Relaxed structures from a DFT study of interstitial H near the interface of amorphous HfO2 on amorphous In3GaZn2O8

They can include metastable forms and reference structures, such as a clean host or a free molecule. Learned potentials proposed many of the starting structures, and made any amorphous part.

A periodic cell (Ga10HHf40In30O160Zn20, net moment 1 μB), relaxed in r2SCAN:
261
Lattice="11 0 0 0 11 0 0 0 26.6804" pbc="T T T"
O 4.341 5.716 0.323
In 1.726 9.244 0.278
O 5.066 10.984 0.505
Ga 0.837 4.07 0.741
O 3.476 8.242 0.721
In 9.621 1.821 0.947
O 10.503 5.375 0.897
Zn 5.054 1.857 1.065
O 0.413 7.758 1.119
O 6.987 5.287 1.43
Zn 6.905 7.386 1.43
O 7.423 9.631 1.474
O 8.857 7.324 1.577
In 9.626 9.369 1.8
O 0.565 2.602 1.901
O 0.71 10.18 1.922
In 1.853 0.938 2.036
O 1.935 5.023 2.003
In 4.849 9.489 1.962
In 3.662 6.479 2.107
Zn 7.227 0.39 2.276
In 8.876 5.249 2.324
O 3.554 2.153 2.398
Ga 0.738 6.443 2.411
O 9.242 0.386 2.47
O 6.394 2.24 2.508
Zn 5.921 4.096 2.467
O 9.123 3.183 2.745
O 5.384 7.591 2.764
O 3.131 10.395 2.959
Zn 3.014 3.774 3.322
O 2.128 7.314 3.304
O 4.587 4.998 3.48
O 5.791 10.679 3.535
O 10.517 5.871 3.663
Zn 4.282 0.874 3.788
In 1.567 9.221 3.767
Zn 7.745 2.403 3.942
O 10.284 9.058 3.902
In 10.972 3.405 3.962
O 0.698 1.28 4.229
O 7.89 5.603 4.228
In 9.971 0.106 4.512
In 5.765 6.552 4.665
In 9.247 7.352 4.677
O 8.019 0.657 4.918
O 1.851 3.846 4.854
O 7.28 8.052 4.917
In 6.639 9.912 5.313
O 3.519 1.365 5.439
O 7.045 3.066 5.65
O 9.787 3.66 5.646
Ga 8.078 4.626 5.838
O 3.864 6.865 5.763
O 1.878 9.172 5.84
In 1.548 1.333 6.192
In 2.611 5.222 6.237
O 6.306 5.449 6.352
O 4.752 9.689 6.376
O 10.713 0.089 6.527
O 9.906 7.946 6.56
Ga 3.398 8.417 6.619
Ga 4.252 0.418 6.841
Zn 5.479 3.558 6.843
In 7.643 1.407 6.908
Zn 0.303 9.214 6.973
O 7.482 10.338 7.19
O 5.579 1.545 7.396
O 3.798 4.154 7.524
O 8.788 5.314 7.461
O 0.998 5.534 7.475
In 10.542 3.995 7.665
O 2.728 0.397 7.852
Ga 9.132 7.068 7.929
O 0.834 2.309 7.952
O 9.068 2.312 8.065
Zn 6.44 6.017 8.145
O 2.973 8.091 8.446
In 10.343 0.607 8.583
O 6.343 4.034 8.796
O 7.537 7.562 8.756
O 0.53 9.766 8.887
Zn 1.401 6.686 8.986
In 7.016 9.668 9.06
Zn 2.148 2.056 9.35
O 10.383 6.988 9.289
Zn 5.415 1.294 9.379
In 2.642 9.968 9.457
In 4.348 4.437 9.563
O 4.924 10.382 9.61
O 7.283 1.149 9.721
In 8.011 3.284 9.716
O 9.085 10.002 9.699
O 5.342 6.393 9.756
O 4.014 2.425 9.915
O 9.975 4.184 9.873
O 2.684 5.648 10.193
Ga 10.53 8.774 10.272
O 10.289 1.304 10.564
In 3.747 7.391 10.614
O 2.233 0.538 10.733
Ga 9.776 5.915 10.796
O 1.278 7.9 10.75
In 6.988 7.087 11.033
O 6.641 9.139 11.141
In 8.504 0.408 11.242
O 1.679 3.039 11.159
O 7.987 5.262 11.195
O 9.151 7.668 11.344
O 3.484 9.176 11.576
Ga 5.124 10.144 11.589
In 10.669 3.088 11.652
Zn 0.709 0.41 11.865
In 3.545 1.945 11.95
O 8.071 2.605 11.901
H 7.119 2.475 12.081
O 4.069 4.086 12.089
In 2.076 4.868 12.089
O 10.809 9.7 12.065
O 5.457 0.931 12.248
O 10.864 5.242 12.175
O 5.261 6.833 12.454
In 1.382 8.356 12.791
Zn 8.115 4.45 12.969
O 10.748 1.567 13.149
In 9.142 8.765 13.142
O 8.089 10.663 13.09
Ga 4.996 5.169 13.215
O 2.24 6.481 13.458
O 2.572 0.984 13.551
O 5.186 9.857 13.638
O 6.419 4.153 13.747
O 1.226 3.887 13.927
O 10.704 7.559 13.926
O 7.678 7.604 13.993
Zn 5.822 8.028 13.954
Hf 6.351 0.411 14.249
O 9.316 4.607 14.405
Hf 0.118 5.65 14.406
Zn 3.374 10.377 14.354
Zn 9.754 0.723 14.704
Hf 1.176 2.032 14.71
O 2.26 8.78 14.697
O 4.344 5.333 14.967
O 5.22 1.957 15.068
O 0.459 10.933 15.342
O 8.054 0.437 15.429
Hf 3.122 6.978 15.392
Zn 8.325 6.747 15.556
O 10.434 2.405 15.703
Hf 5.839 3.928 15.739
O 4.89 7.989 15.662
O 1.544 5.828 15.969
O 5.789 10.759 16.149
O 2.465 2.428 16.215
O 10.044 5.993 16.253
O 3.078 10.781 16.288
O 7.511 2.835 16.351
Hf 9.286 3.901 16.421
O 6.978 5.472 16.355
Hf 1.351 9.755 16.663
Hf 4.335 1.251 16.833
O 7.65 7.972 17.02
Hf 5.806 8.945 17.193
Hf 7.799 0.966 17.345
O 4.692 3.431 17.316
O 2.496 7.861 17.302
O 10.798 8.321 17.38
O 0.121 4.119 17.615
Hf 0.645 6.457 17.714
O 9.486 10.714 17.664
Hf 2.002 3.349 17.914
O 8.631 4.672 18.203
O 5.94 1.296 18.294
O 9.228 2.098 18.28
Hf 7.086 6.036 18.332
Hf 9.034 8.838 18.332
O 5.303 7.398 18.413
O 4.489 9.911 18.519
O 7.221 10.052 18.504
O 1.286 10.691 18.464
O 3.362 1.916 18.662
O 2.189 5.186 18.755
O 0.894 2.148 19.127
Hf 10.485 0.578 19.243
O 5.983 4.839 19.332
Hf 5.242 3.023 19.432
Hf 10.043 3.691 19.449
Hf 3.595 8.159 19.363
O 10.672 5.878 19.519
O 8.346 7.209 19.478
O 1.47 7.717 19.729
O 10.009 9.501 19.996
Hf 5.899 10.708 20.033
Hf 2.504 0.684 20.074
O 6.827 2.449 20.491
O 4.516 1.045 20.712
O 9.826 1.95 20.723
O 8.697 4.518 20.724
Hf 1.522 5.783 20.665
O 3.619 6.604 20.668
O 2.716 9.709 20.717
O 5.09 9.048 20.905
O 0.644 0.188 21.005
O 0.48 4.001 21.049
O 4.286 3.699 21.127
Hf 9.287 6.359 21.148
Hf 0.702 9.081 21.193
O 7.336 10.666 21.377
O 2.301 1.931 21.704
O 0.098 6.986 21.888
Hf 7.491 3.48 21.995
Hf 0.322 2.144 22.093
O 8.022 7.621 22.088
Hf 4.401 5.497 22.213
O 6.413 5.198 22.382
O 2.263 5.638 22.547
Hf 4.15 2.148 22.644
Hf 3.911 9.127 22.586
Hf 8.206 9.536 22.665
O 1.966 8.564 22.813
O 10.222 9.403 22.791
O 4.188 0.029 23.103
O 8.859 5.369 23.079
O 6.188 2.353 23.242
O 8.896 2.612 23.279
O 4.815 7.363 23.27
O 4.036 4.05 23.612
O 0.606 0.668 23.727
O 0.443 3.247 23.816
Hf 7.258 6.587 23.805
Hf 1.352 6.872 23.838
O 7.276 8.649 24.263
O 8.618 10.922 24.25
Hf 9.728 4.197 24.543
O 3.217 1.835 24.551
Hf 7.518 1.7 24.683
Hf 10.508 10.241 24.696
O 3.755 9.187 24.847
O 6.131 0.18 24.914
O 10.931 5.903 24.899
O 5.757 5.779 24.995
O 2.805 6.298 25.052
O 0.59 8.497 25.239
Hf 4.123 0.11 25.256
Hf 1.179 1.879 25.28
O 8.047 3.504 25.494
O 8.402 6.259 25.491
Hf 3.867 4.293 25.587
Hf 4.489 7.369 25.593
Hf 7.279 9.883 26.08
O 10.844 0.55 26.206
O 10.601 3.107 26.187
O 9.288 9.138 26.211
O 5.303 3.116 26.323
O 2.171 3.506 26.277
Zn 6.759 4.677 26.306
Hf 10.03 7.103 26.352
O 2.385 0.301 26.501
O 7.923 0.95 26.638
O 6.048 8.27 26.551

A periodic cell (Ga10HHf40In30O160Zn20, net moment 1 μB), relaxed in r2SCAN:
261
Lattice="11 0 0 0 11 0 0 0 26.6804" pbc="T T T"
O 4.345 5.741 0.318
In 1.718 9.247 0.258
O 5.064 0.002 0.497
Ga 0.826 4.079 0.733
O 3.472 8.263 0.714
In 9.615 1.828 0.938
O 10.488 5.38 0.883
Zn 5.056 1.865 1.084
O 0.41 7.765 1.112
O 6.995 5.299 1.414
Zn 6.898 7.386 1.408
O 7.399 9.66 1.473
O 8.847 7.34 1.565
In 9.605 9.382 1.78
O 0.581 2.602 1.899
O 0.692 10.2 1.89
In 1.872 0.944 1.99
O 1.936 5.059 1.953
In 4.849 9.516 1.957
In 3.645 6.512 2.094
Zn 7.212 0.404 2.315
In 8.877 5.253 2.321
O 3.568 2.144 2.432
Zn 5.91 4.119 2.445
Ga 0.729 6.451 2.406
O 9.23 0.397 2.455
O 6.429 2.275 2.471
O 9.144 3.19 2.736
O 5.377 7.614 2.735
O 3.114 10.404 2.945
Zn 3.016 3.801 3.265
O 2.108 7.333 3.308
O 4.584 5.029 3.453
O 5.754 10.708 3.548
O 10.496 5.907 3.647
In 1.519 9.244 3.71
Zn 4.211 0.854 3.87
Zn 7.738 2.465 3.926
O 10.256 9.074 3.883
In 10.989 3.362 3.969
O 7.877 5.614 4.221
O 0.696 1.254 4.264
In 9.934 0.118 4.488
In 5.746 6.597 4.629
In 9.217 7.367 4.636
O 1.838 3.967 4.749
O 7.981 0.691 4.878
O 7.268 8.099 4.864
In 6.611 9.936 5.322
O 3.511 1.302 5.559
O 6.996 3.118 5.631
O 9.761 3.671 5.614
O 3.822 6.953 5.684
Ga 8.054 4.656 5.847
O 1.821 9.368 5.788
In 1.539 1.009 6.231
In 2.574 5.301 6.155
O 6.307 5.548 6.331
O 4.758 9.701 6.422
O 10.597 0.004 6.515
Ga 3.326 8.501 6.545
O 9.878 7.832 6.553
In 7.62 1.441 6.844
Zn 5.442 3.608 6.833
Ga 4.291 0.414 7
Zn 0.234 9.14 6.961
O 7.467 10.377 7.205
O 0.978 5.515 7.443
O 5.599 1.605 7.464
O 3.762 4.253 7.456
O 8.767 5.176 7.545
In 10.618 3.914 7.594
O 0.828 2.178 7.915
Ga 9.125 6.946 7.935
O 2.737 0.255 7.96
O 9.046 2.302 8.021
Zn 6.178 6.149 8.107
O 2.786 8.092 8.274
In 10.252 0.584 8.563
O 6.213 4.182 8.723
O 7.516 7.486 8.733
Zn 1.44 6.705 8.938
O 0.391 9.748 8.865
In 6.985 9.554 9.036
Zn 2.147 1.89 9.317
O 10.398 6.997 9.287
Zn 5.525 1.419 9.473
In 8.018 3.602 9.48
In 4.22 4.466 9.517
In 2.52 9.761 9.556
O 5.13 10.493 9.596
O 8.939 10.083 9.741
O 10.049 4.208 9.818
O 5.199 6.464 9.806
O 3.963 2.437 9.874
O 7.29 1.739 10.06
O 2.584 5.653 10.236
Ga 10.436 8.794 10.258
O 10.322 1.234 10.547
O 2.239 0.447 10.748
O 1.3 8.05 10.728
Ga 9.814 5.903 10.788
In 6.95 6.996 10.986
O 7.999 5.178 11.145
In 3.703 7.202 11.119
O 1.648 2.963 11.188
O 6.629 9.023 11.165
In 8.443 0.573 11.266
O 9.111 7.623 11.311
O 3.562 9.19 11.512
Ga 5.179 10.13 11.541
In 10.624 3.037 11.575
Zn 0.691 0.37 11.842
In 3.542 1.907 11.916
O 4.023 4.066 12.096
In 2.013 4.789 12.124
O 10.717 9.682 12.058
O 10.841 5.23 12.197
O 5.414 0.883 12.251
O 8.623 2.591 12.427
O 5.351 6.743 12.532
In 1.287 8.361 12.807
Zn 8.003 4.411 12.958
O 7.987 10.652 13.029
In 9.049 8.774 13.08
O 10.836 1.458 13.204
H 9.073 2.267 13.227
O 2.553 6.604 13.183
Ga 4.927 5.096 13.278
O 2.628 1.018 13.589
O 5.194 9.84 13.677
O 6.365 4.13 13.816
O 10.662 7.516 13.879
O 1.21 3.944 13.975
O 7.691 7.598 14.029
Zn 5.853 8.034 13.974
Hf 6.341 0.42 14.214
Zn 3.374 10.376 14.333
Hf 10.971 5.617 14.414
O 9.187 4.644 14.46
Hf 1.2 2.048 14.691
O 2.24 8.774 14.662
Zn 9.855 0.619 14.86
O 4.278 5.297 15.017
O 5.199 1.943 15.111
O 8.082 0.469 15.379
Hf 3.138 7.005 15.355
O 0.548 10.931 15.418
Zn 8.28 6.705 15.583
O 10.428 2.424 15.663
O 4.902 7.976 15.678
Hf 5.804 3.908 15.791
O 1.484 5.938 15.845
O 2.465 2.37 16.242
O 5.874 10.773 16.184
O 10.007 5.976 16.294
O 3.148 10.704 16.297
O 7.478 2.824 16.387
O 6.921 5.471 16.402
Hf 9.26 3.868 16.455
Hf 1.408 9.721 16.718
Hf 4.341 1.21 16.858
O 7.652 7.972 17.028
Hf 5.817 8.947 17.203
Hf 7.782 0.932 17.319
O 2.525 7.845 17.288
O 4.635 3.43 17.363
O 10.821 8.307 17.388
O 0.151 4.115 17.595
O 9.488 10.703 17.641
Hf 0.653 6.43 17.682
Hf 2.038 3.324 17.924
O 9.243 2.094 18.241
O 8.627 4.659 18.223
O 5.945 1.289 18.316
Hf 9.049 8.824 18.328
Hf 7.074 6.034 18.364
O 5.325 7.402 18.44
O 4.502 9.914 18.529
O 7.235 10.044 18.524
O 1.306 10.673 18.492
O 3.367 1.88 18.685
O 2.196 5.195 18.722
O 0.9 2.14 19.123
Hf 10.488 0.576 19.23
Hf 10.059 3.687 19.439
O 5.984 4.827 19.361
Hf 3.62 8.159 19.387
Hf 5.239 3.009 19.453
O 10.685 5.878 19.506
O 8.359 7.206 19.483
O 1.496 7.725 19.735
O 10.016 9.506 19.988
Hf 5.91 10.714 20.042
Hf 2.507 0.679 20.103
O 6.835 2.445 20.5
Hf 1.535 5.784 20.649
O 4.526 1.049 20.732
O 9.828 1.948 20.7
O 8.72 4.509 20.73
O 3.633 6.587 20.663
O 2.726 9.712 20.738
O 5.094 9.048 20.914
O 0.638 0.189 21.008
O 0.494 3.997 21.036
O 4.277 3.698 21.137
Hf 9.3 6.354 21.145
Hf 0.707 9.081 21.192
O 7.342 10.673 21.385
O 2.298 1.932 21.72
O 0.108 6.985 21.877
Hf 7.496 3.488 21.993
Hf 0.313 2.145 22.09
O 8.029 7.616 22.082
Hf 4.403 5.498 22.224
O 6.415 5.204 22.379
O 2.263 5.64 22.538
Hf 3.909 9.137 22.597
Hf 4.152 2.155 22.654
Hf 8.213 9.529 22.658
O 1.965 8.566 22.818
O 10.229 9.397 22.786
O 4.189 0.037 23.108
O 8.862 5.371 23.076
O 6.192 2.362 23.241
O 8.912 2.612 23.263
O 4.808 7.369 23.272
O 4.037 4.055 23.623
O 0.604 0.673 23.719
O 0.444 3.254 23.811
Hf 7.261 6.592 23.802
Hf 1.352 6.871 23.83
O 8.624 10.922 24.233
O 7.278 8.653 24.255
Hf 9.729 4.204 24.538
O 3.215 1.839 24.554
Hf 7.53 1.698 24.665
Hf 10.508 10.246 24.688
O 3.748 9.198 24.848
O 6.133 0.187 24.904
O 10.932 5.906 24.895
O 5.758 5.787 24.989
O 2.803 6.304 25.048
O 0.582 8.499 25.231
Hf 4.125 0.12 25.257
Hf 1.176 1.887 25.27
O 8.041 3.509 25.471
O 8.404 6.264 25.482
Hf 3.858 4.31 25.596
Hf 4.49 7.378 25.587
Hf 7.277 9.897 26.075
O 10.845 0.558 26.194
O 10.597 3.112 26.184
O 9.284 9.149 26.207
O 5.285 3.138 26.348
O 2.166 3.506 26.276
Zn 6.755 4.672 26.297
Hf 10.028 7.108 26.348
O 2.384 0.309 26.5
O 6.048 8.283 26.538
O 7.933 0.957 26.611

A periodic cell (Ga10HHf40In30O160Zn20, net moment 1 μB), relaxed in r2SCAN:
261
Lattice="11 0 0 0 11 0 0 0 26.6804" pbc="T T T"
O 4.344 5.717 0.325
In 1.733 9.249 0.281
O 5.071 10.985 0.51
Ga 0.842 4.07 0.746
O 3.482 8.243 0.727
In 9.629 1.822 0.943
O 10.512 5.38 0.904
Zn 5.048 1.861 1.054
O 0.417 7.762 1.128
O 6.986 5.284 1.432
Zn 6.91 7.384 1.423
O 7.425 9.628 1.472
O 8.861 7.324 1.585
In 9.631 9.372 1.795
O 0.56 2.606 1.903
O 0.716 10.188 1.924
In 1.854 0.949 2.042
O 1.939 5.022 2.012
In 4.861 9.491 1.97
In 3.663 6.48 2.109
Zn 7.224 0.388 2.264
In 8.876 5.254 2.319
O 3.554 2.166 2.392
Ga 0.738 6.44 2.416
O 9.239 0.391 2.468
O 6.384 2.24 2.503
Zn 5.907 4.099 2.465
O 9.123 3.191 2.754
O 5.391 7.589 2.764
O 3.142 10.402 2.957
Zn 3.006 3.776 3.335
O 2.128 7.311 3.312
O 4.582 5.001 3.49
O 5.811 10.678 3.553
O 10.525 5.852 3.676
Zn 4.307 0.886 3.765
In 1.578 9.224 3.76
Zn 7.739 2.401 3.919
O 10.289 9.061 3.893
In 10.953 3.422 3.981
O 0.703 1.298 4.219
O 7.902 5.625 4.227
In 9.989 0.112 4.496
In 5.764 6.571 4.666
In 9.247 7.365 4.671
O 8.035 0.662 4.923
O 1.84 3.836 4.875
O 7.281 8.068 4.948
O 3.517 1.394 5.404
In 6.663 9.932 5.356
O 7.034 3.095 5.613
O 9.765 3.6 5.699
Ga 8.079 4.645 5.83
O 3.866 6.879 5.761
O 1.883 9.182 5.833
In 1.55 1.406 6.179
In 2.601 5.246 6.232
O 6.31 5.467 6.351
O 4.754 9.701 6.363
O 10.717 0.126 6.515
O 9.896 7.995 6.545
Ga 3.4 8.429 6.615
Ga 4.237 0.427 6.785
Zn 5.481 3.598 6.825
In 7.676 1.471 6.861
Zn 0.309 9.242 6.957
O 5.588 1.565 7.335
O 7.458 10.415 7.268
O 8.799 5.357 7.426
O 3.797 4.172 7.507
O 0.993 5.58 7.461
In 10.535 4.038 7.703
O 2.736 0.42 7.834
O 0.817 2.346 7.94
Ga 9.148 7.1 7.916
Zn 6.455 6.034 8.148
O 8.939 2.262 8.253
O 2.975 8.115 8.44
In 10.344 0.624 8.561
O 6.356 4.056 8.793
O 7.554 7.573 8.751
O 0.501 9.778 8.877
Zn 1.399 6.726 8.983
In 7.03 9.632 9.118
Zn 5.301 1.28 9.221
O 10.392 7.066 9.278
Zn 2.096 2.087 9.386
In 2.631 9.977 9.441
In 4.347 4.465 9.543
O 4.963 10.398 9.602
O 10.038 4.294 9.815
O 5.345 6.409 9.759
O 9.029 10.143 9.764
O 4 2.465 9.895
In 8.009 3.439 9.858
O 7.023 1.369 10.244
O 2.679 5.676 10.184
Ga 10.516 8.827 10.28
O 10.552 1.283 10.511
In 3.755 7.401 10.639
O 2.33 0.549 10.727
Ga 9.806 5.965 10.796
O 1.279 7.948 10.754
H 6.47 1.395 11.09
In 6.975 7.065 11.082
O 1.685 3.058 11.183
O 8.008 5.288 11.209
O 6.58 9.082 11.157
O 9.146 7.712 11.325
In 8.781 0.587 11.373
O 3.482 9.191 11.572
Ga 5.111 10.142 11.597
In 10.668 3.109 11.664
O 8.586 2.734 11.839
Zn 0.844 0.405 11.905
In 3.563 1.989 11.946
O 4.063 4.112 12.089
In 2.068 4.899 12.085
O 10.794 9.743 12.06
O 5.439 0.937 12.236
O 10.889 5.309 12.176
O 5.233 6.837 12.47
In 1.36 8.367 12.802
Zn 8.115 4.264 12.964
O 8.039 10.679 13.043
In 9.116 8.798 13.13
O 10.786 1.482 13.165
Ga 4.993 5.172 13.232
O 2.581 0.998 13.537
O 2.247 6.504 13.457
O 5.183 9.887 13.647
O 6.414 4.165 13.763
O 1.196 3.903 13.916
O 10.681 7.595 13.933
O 7.661 7.632 13.982
Zn 5.807 8.052 13.952
Hf 6.369 0.429 14.247
O 9.289 4.66 14.42
Hf 0.094 5.675 14.399
Zn 3.37 10.395 14.361
Hf 1.174 2.051 14.7
O 2.258 8.792 14.699
Zn 9.794 0.713 14.754
O 4.339 5.335 14.982
O 5.218 1.961 15.066
O 8.079 0.426 15.417
Hf 3.121 6.985 15.392
O 0.494 10.95 15.389
Zn 8.313 6.739 15.527
O 10.432 2.429 15.689
Hf 5.842 3.93 15.743
O 4.889 8.002 15.663
O 1.534 5.843 15.956
O 2.47 2.424 16.212
O 5.828 10.777 16.16
O 7.515 2.83 16.344
O 10.04 6.013 16.269
O 3.109 10.772 16.301
Hf 9.283 3.919 16.418
O 6.983 5.472 16.361
Hf 1.374 9.753 16.684
Hf 4.347 1.255 16.837
O 7.656 7.974 17.014
Hf 5.815 8.95 17.192
Hf 7.803 0.959 17.338
O 4.695 3.43 17.322
O 2.511 7.858 17.309
O 10.815 8.327 17.389
O 0.122 4.12 17.612
Hf 0.644 6.454 17.71
O 9.493 10.713 17.661
Hf 2.004 3.344 17.911
O 8.631 4.667 18.208
O 5.949 1.299 18.302
O 9.228 2.091 18.285
Hf 7.09 6.041 18.334
Hf 9.042 8.836 18.327
O 5.316 7.402 18.414
O 4.5 9.911 18.524
O 7.23 10.053 18.509
O 1.3 10.688 18.482
O 3.366 1.916 18.666
O 2.192 5.182 18.752
O 0.894 2.148 19.125
Hf 10.487 0.576 19.247
O 5.988 4.842 19.336
Hf 5.247 3.026 19.434
Hf 10.045 3.688 19.446
Hf 3.605 8.159 19.364
O 10.677 5.878 19.52
O 8.354 7.21 19.478
O 1.48 7.718 19.735
O 10.014 9.502 19.997
Hf 5.908 10.711 20.035
Hf 2.51 0.683 20.078
O 6.83 2.453 20.497
O 4.523 1.046 20.716
O 9.83 1.949 20.726
O 8.706 4.517 20.73
Hf 1.529 5.781 20.662
O 3.628 6.601 20.665
O 2.725 9.709 20.724
O 5.099 9.05 20.911
O 0.65 0.189 21.01
O 0.486 3.999 21.049
O 4.29 3.7 21.129
Hf 9.294 6.359 21.146
Hf 0.708 9.081 21.193
O 7.344 10.671 21.381
O 2.307 1.933 21.707
O 0.103 6.986 21.89
Hf 7.497 3.482 21.998
Hf 0.328 2.146 22.093
O 8.028 7.621 22.089
Hf 4.407 5.498 22.212
O 6.418 5.201 22.385
O 2.269 5.641 22.545
Hf 4.156 2.151 22.646
Hf 3.916 9.13 22.587
Hf 8.213 9.536 22.665
O 1.97 8.566 22.817
O 10.229 9.404 22.794
O 4.192 0.031 23.108
O 8.864 5.371 23.084
O 6.194 2.355 23.247
O 8.902 2.612 23.282
O 4.816 7.364 23.273
O 4.041 4.052 23.613
O 0.612 0.669 23.73
O 0.449 3.248 23.817
Hf 7.264 6.588 23.807
Hf 1.357 6.872 23.835
O 7.283 8.65 24.263
O 8.623 10.921 24.255
Hf 9.735 4.197 24.543
O 3.223 1.839 24.555
Hf 7.523 1.702 24.685
Hf 10.515 10.242 24.696
O 6.136 0.181 24.917
O 10.937 5.904 24.901
O 3.757 9.189 24.852
O 5.762 5.782 24.997
O 2.808 6.297 25.052
O 0.595 8.497 25.245
Hf 4.127 0.111 25.258
Hf 1.185 1.881 25.281
O 8.054 3.505 25.498
O 8.408 6.264 25.497
Hf 3.869 4.296 25.586
Hf 4.491 7.37 25.594
Hf 7.284 9.881 26.076
O 10.848 0.552 26.207
O 10.606 3.111 26.188
O 9.295 9.138 26.215
O 5.308 3.12 26.32
O 2.175 3.507 26.281
Zn 6.763 4.677 26.306
Hf 10.04 7.104 26.352
O 2.389 0.304 26.502
O 6.053 8.27 26.549
O 7.926 0.951 26.643
